Relaxed surfaces of Zn2OS (I-42d)

Miller indices refer to the conventional cell with roughly a = 5.0 Å, c = 10.0 Å. A slab's termination, or an adsorbate's site, needn't be the most stable one. Unless it was free, the lattice is the bulk crystal's, which may come from another functional.

A (110) slab (6 O, 6 S and 12 Zn atoms), relaxed in r2SCAN:
24
Lattice="6.0662 0 0 -2.0136 5.7222 0 0 0 23.0953" pbc="T T F"
S 1.097 5.708 6.877
O 4.947 2.926 7.334
Zn -0.831 4.763 7.407
Zn 3.27 2.12 7.591
Zn 0.089 2.299 8.712
O 1.982 2.881 8.863
S 6.011 0.044 9.004
Zn 1.846 4.899 8.959
Zn 2.867 2.023 10.48
O 2.989 0.022 10.592
S 5.011 2.888 10.697
Zn -0.921 5.187 10.953
Zn 2.113 5.187 12.142
S 1.977 2.888 12.398
O 6.022 0.022 12.503
Zn -0.166 2.023 12.615
S 2.978 0.044 14.092
Zn -1.187 4.899 14.136
O 5.015 2.881 14.233
Zn 3.122 2.299 14.383
Zn 0.237 2.12 15.504
Zn 2.202 4.763 15.688
O 1.914 2.926 15.761
S -1.936 5.708 16.219

A (102) slab (12 O, 12 S and 24 Zn atoms), relaxed in r2SCAN:
48
Lattice="4.9581 0 0 0 14.0128 0 0 0 23.0881" pbc="T T F"
S 2.535 1.684 6.828
S 2.445 12.17 6.886
Zn 1.632 3.656 7.308
O 2.424 5.336 7.342
O 2.381 8.821 7.386
Zn 1.779 7.069 7.477
Zn 1.264 13.989 7.519
Zn 1.387 10.383 7.71
Zn 3.848 12.255 8.75
S 4.914 3.449 8.843
Zn 3.694 8.987 8.811
Zn 3.618 1.533 8.904
S 4.906 7.047 8.888
O 4.887 13.982 8.918
Zn 3.498 5.257 8.968
O 4.888 10.561 8.987
Zn 1.13 0.192 10.531
O 2.415 1.724 10.552
Zn 1.462 3.498 10.616
S 2.412 12.273 10.607
O 2.435 5.246 10.686
Zn 1.195 6.812 10.846
S 2.411 8.783 10.755
Zn 0.882 10.541 10.785
Zn 3.674 5.441 12.242
Zn 3.361 1.712 12.303
S 4.89 3.47 12.333
O 4.914 7.007 12.403
Zn 3.942 8.755 12.472
O 4.894 10.529 12.536
S 4.891 13.993 12.481
Zn 3.61 12.061 12.557
O 2.409 1.692 14.101
Zn 1.019 6.996 14.12
S 2.427 5.206 14.2
S 2.435 8.804 14.245
Zn 1.139 10.72 14.184
O 2.408 12.284 14.171
Zn 1.215 3.266 14.277
Zn 1.368 14.01 14.338
Zn 3.867 1.87 15.378
Zn 4.259 5.184 15.611
Zn 3.743 12.277 15.569
O 4.861 3.432 15.702
O 4.903 6.917 15.746
Zn 4.111 8.597 15.78
S 4.924 0.083 16.202
S 0.055 10.569 16.26

A (103) slab (16 O, 16 S and 32 Zn atoms), relaxed in r2SCAN with the first 22 atoms held:
64
Lattice="9.2717 0 0 2.6514 9.5552 0 0 0 24.9293" pbc="T T F"
O 7.271 0.555 10.748
O 8.596 5.333 10.748
Zn 9.183 1.024 11.091
Zn 10.509 5.802 11.091
O 2.635 4.414 11.434
O 3.961 9.192 11.434
Zn 3.074 0.433 11.931
Zn 4.4 5.211 11.931
S 5.945 3.496 12.121
S 7.271 8.273 12.121
Zn 8.005 4.497 12.465
Zn 9.331 9.275 12.465
S 9.255 2.577 12.808
S 10.581 7.355 12.808
Zn 2.191 3.251 12.998
Zn 3.517 8.029 12.998
O 3.294 1.659 13.495
O 4.619 6.436 13.495
Zn 5.206 2.128 13.838
Zn 6.532 6.906 13.838
O 6.604 0.74 14.182
O 7.93 5.518 14.182
S 7.783 0.505 6.979
S 8.845 4.812 6.976
Zn 7.842 2.716 7.258
Zn 0.566 0.585 7.844
Zn 1.67 5.207 7.769
O 3.21 4.2 8.141
O 4.584 8.969 8.21
Zn 5.003 4.431 8.601
Zn 6.378 9.184 8.633
O 6.585 3.342 8.729
O 7.931 8.196 8.819
Zn 9.658 8.987 9.005
Zn 8.312 4.302 9.184
S 11.086 7.096 9.189
S 9.812 2.396 9.344
Zn 2.632 3.279 9.763
Zn 3.9 7.987 9.754
S 3.984 1.476 10.014
S 5.332 6.213 10.005
Zn 7.549 6.966 10.232
Zn 6.192 2.121 10.265
Zn 8.343 1.499 14.649
Zn 9.661 6.402 14.715
S 1.896 4.616 14.912
S 3.291 9.368 14.921
Zn 2.754 0.599 15.178
Zn 4.008 5.463 15.162
S 5.337 3.624 15.586
Zn 7.602 4.478 15.728
S 6.737 8.317 15.74
Zn 8.933 9.196 15.942
O 10.026 7.64 16.129
O 8.58 2.765 16.175
Zn 1.213 2.909 16.266
Zn 2.601 7.666 16.351
O 2.617 1.787 16.736
O 4.038 6.556 16.771
Zn 4.397 2.089 17.098
Zn 5.87 6.623 17.149
Zn 7.21 2.891 17.673
S 7.457 5.197 17.939
S 6.123 0.968 17.961

A (101) slab (12 O, 12 S and 24 Zn atoms), relaxed in r2SCAN:
48
Lattice="4.9581 0 0 0 11.0729 0 0 0 27.2399" pbc="T T F"
S 0.667 0.108 7.217
S 2.332 6.944 7.313
Zn 1.194 8.904 7.542
Zn 1.409 5.126 8.443
O 2.27 3.44 8.611
Zn 3.995 10.62 8.703
Zn 1.57 1.632 8.869
O 4.855 8.852 8.997
Zn 3.827 7.187 9.122
O 4.849 5.544 9.635
O 2.519 0.025 9.823
Zn 3.655 3.916 9.894
Zn 1.275 9.573 10.309
S 4.937 2.132 10.62
S 2.422 7.7 10.923
Zn 0.854 6.056 11.349
Zn 3.409 0.646 11.519
S 2.416 4.378 11.843
S 4.888 10.018 12.102
Zn 1.142 2.615 12.621
Zn 3.675 8.169 12.805
O 4.9 6.606 13.034
O 2.404 1.149 13.15
Zn 3.928 4.924 13.498
Zn 1.449 10.555 13.742
O 4.884 3.257 14.09
O 2.421 8.873 14.206
Zn 1.196 7.31 14.435
Zn 3.621 1.79 14.619
S 2.409 5.461 15.138
S 4.895 0.027 15.397
Zn 0.93 3.76 15.721
Zn 3.333 9.422 15.891
S 4.901 7.778 16.317
S 2.458 2.274 16.62
Zn 3.754 5.906 16.93
Zn 1.176 0.489 17.346
O 0.04 4.381 17.417
O 2.37 9.935 17.605
Zn 1.348 8.292 18.118
O 2.376 6.627 18.243
Zn 4.049 2.774 18.371
Zn 1.516 4.859 18.537
O 4.749 0.965 18.629
Zn 3.888 10.353 18.797
Zn 3.673 6.575 19.698
S 4.811 8.535 19.927
S 3.146 4.297 20.023
